Relaxed structures from a DFT study of the Ta-terminated rock-salt TaN(111) / fcc Rh(111) junction

They can include metastable forms and reference structures, such as a clean host or a free molecule. Learned potentials proposed many of the starting structures, and made any amorphous part.

The stack (12 N, 20 Rh and 12 Ta atoms), relaxed in r2SCAN under constraints:
44
Lattice="5.3799 0 0 -2.69 4.6592 0 0 0 33" pbc="T T F"
N 1.793 0 6.5
N -0.897 1.553 6.5
N 1.793 3.106 6.5
Ta 3.587 0 7.771
Ta 0.897 1.553 7.771
Ta -1.793 3.106 7.771
N 0 0 9.042
N 2.69 1.553 9.042
N 0 3.106 9.042
Ta -0.839 1.657 10.35
Ta 1.67 3.112 10.404
Ta -0.824 4.549 10.363
N 3.564 0.185 11.694
N 0.877 1.371 11.661
N 3.536 3.133 11.656
Ta 0.066 3.108 12.775
Ta 2.566 1.717 12.973
Ta 2.571 4.562 13.016
N -0.917 4.647 14.038
N 4.424 1.593 14.166
N 1.603 3.115 14.377
Ta 3.497 3.161 15.438
Ta 3.434 0.053 15.479
Ta 0.809 1.496 15.488
Rh 2.997 2.255 17.643
Rh -0.993 4.651 17.563
Rh 0.318 2.406 17.668
Rh 1.791 4.644 17.652
Rh 3.059 0.734 19.902
Rh 0.368 0.797 19.909
Rh -1.032 3.098 19.902
Rh 1.698 3.092 19.889
Rh 1.704 1.54 22.097
Rh 4.386 1.539 22.098
Rh 0.347 3.862 22.095
Rh 3.036 3.875 22.098
Rh 0.351 2.315 24.259
Rh 3.041 2.315 24.259
Rh -0.994 4.644 24.259
Rh 1.696 4.644 24.259
Rh 0.351 0.762 26.452
Rh 3.041 0.762 26.452
Rh -0.994 3.091 26.452
Rh 1.696 3.091 26.452

The stack (12 N, 20 Rh and 12 Ta atoms), relaxed in r2SCAN under constraints:
44
Lattice="5.3799 0 0 -2.69 4.6592 0 0 0 33" pbc="T T F"
N 1.793 0 6.5
N -0.897 1.553 6.5
N 1.793 3.106 6.5
Ta 3.587 0 7.771
Ta 0.897 1.553 7.771
Ta -1.793 3.106 7.771
N 0 0 9.042
N 2.69 1.553 9.042
N 0 3.106 9.042
Ta -0.831 4.558 10.349
Ta -0.827 1.664 10.364
Ta 1.669 3.107 10.404
N 3.57 0.185 11.672
N 0.874 1.371 11.686
N 3.536 3.093 11.652
Ta 0.064 3.107 12.774
Ta 2.567 1.67 13.004
Ta 2.571 4.509 12.984
N 4.456 1.574 14.039
N -0.949 4.632 14.164
N 1.603 3.105 14.377
Ta 3.499 3.062 15.439
Ta 3.499 0.067 15.484
Ta 0.744 1.513 15.481
Rh 4.387 1.563 17.564
Rh 2.999 3.961 17.645
Rh 1.792 1.57 17.656
Rh 0.32 3.808 17.666
Rh 0.367 0.823 19.904
Rh 3.059 0.76 19.912
Rh -1.033 3.119 19.903
Rh 1.698 3.123 19.891
Rh 1.693 0.015 22.1
Rh 4.391 0.015 22.099
Rh 3.034 2.339 22.099
Rh 0.344 2.353 22.097
Rh 1.695 1.569 24.261
Rh 4.385 1.569 24.261
Rh 0.35 3.898 24.261
Rh 3.04 3.898 24.261
Rh 0.35 0.792 26.454
Rh 3.04 0.792 26.454
Rh -0.995 3.122 26.454
Rh 1.695 3.122 26.454

The stack (12 N, 20 Rh and 12 Ta atoms), relaxed in r2SCAN under constraints:
44
Lattice="5.3799 0 0 -2.69 4.6592 0 0 0 33" pbc="T T F"
N 1.793 0 6.5
N -0.897 1.553 6.5
N 1.793 3.106 6.5
Ta 3.587 0 7.771
Ta 0.897 1.553 7.771
Ta -1.793 3.106 7.771
N 0 0 9.042
N 2.69 1.553 9.042
N 0 3.106 9.042
Ta 1.662 0.006 10.362
Ta -0.831 1.447 10.406
Ta 1.857 3.21 10.351
N 1.068 1.626 11.692
N -1.748 3.075 11.658
N 0.749 4.545 11.666
Ta -0.032 0.061 12.78
Ta 2.891 1.522 12.974
Ta -0.029 2.947 13.016
N -0.897 4.632 14.042
N 1.851 3.073 14.167
N -0.802 1.389 14.381
Ta -1.711 3.054 15.443
Ta 1.007 1.447 15.484
Ta 0.887 4.553 15.496
Rh 3.139 2.171 17.642
Rh -0.864 4.573 17.559
Rh 0.431 2.318 17.65
Rh 1.914 4.58 17.672
Rh 1.79 1.454 19.909
Rh 4.52 1.461 19.896
Rh 0.504 3.828 19.918
Rh 3.207 3.755 19.907
Rh 0.483 2.239 22.103
Rh 3.174 2.227 22.102
Rh -0.858 4.564 22.1
Rh 1.84 4.563 22.104
Rh 0.484 0.681 24.263
Rh 3.174 0.681 24.263
Rh -0.861 3.011 24.263
Rh 1.829 3.011 24.263
Rh 1.829 1.457 26.457
Rh 4.519 1.457 26.457
Rh 0.484 3.787 26.457
Rh 3.174 3.787 26.457

One of the parted halves (12 N and 12 Ta atoms), relaxed in r2SCAN with the first 9 atoms held:
24
Lattice="5.3799 0 0 -2.69 4.6592 0 0 0 33" pbc="T T F"
N 1.793 0 6.5
N -0.897 1.553 6.5
N 1.793 3.106 6.5
Ta 3.587 0 7.771
Ta 0.897 1.553 7.771
Ta -1.793 3.106 7.771
N 0 0 9.042
N 2.69 1.553 9.042
N 0 3.106 9.042
Ta -0.773 1.623 10.393
Ta 1.662 3.108 10.355
Ta -0.772 4.59 10.392
N 3.482 3.11 11.536
N 1.062 1.482 11.75
N 3.751 0.072 11.751
Ta -0.016 3.106 12.771
Ta 2.898 1.63 13.043
Ta -2.483 4.588 13.048
N 1.737 3.109 14.106
N 2.062 0.048 14.191
N -0.632 1.508 14.196
Ta -1.607 3.107 15.294
Ta 1.116 1.567 15.428
Ta 1.112 4.644 15.431

One of the parted halves (20 Rh atoms), relaxed in r2SCAN with the first 8 atoms held:
20
Lattice="5.3799 0 0 -2.69 4.6592 0 0 0 33" pbc="T T F"
Rh 0.351 2.315 24.259
Rh 3.041 2.315 24.259
Rh -0.994 4.644 24.259
Rh 1.696 4.644 24.259
Rh 0.351 0.762 26.452
Rh 3.041 0.762 26.452
Rh -0.994 3.091 26.452
Rh 1.696 3.091 26.452
Rh 0.35 2.317 17.735
Rh 3.04 2.317 17.735
Rh -0.995 4.646 17.735
Rh 1.695 4.646 17.735
Rh 0.353 0.767 19.885
Rh 3.043 0.767 19.885
Rh -0.991 3.097 19.885
Rh 1.698 3.097 19.885
Rh 1.697 1.541 22.075
Rh 4.387 1.541 22.075
Rh 0.352 3.871 22.075
Rh 3.042 3.871 22.075
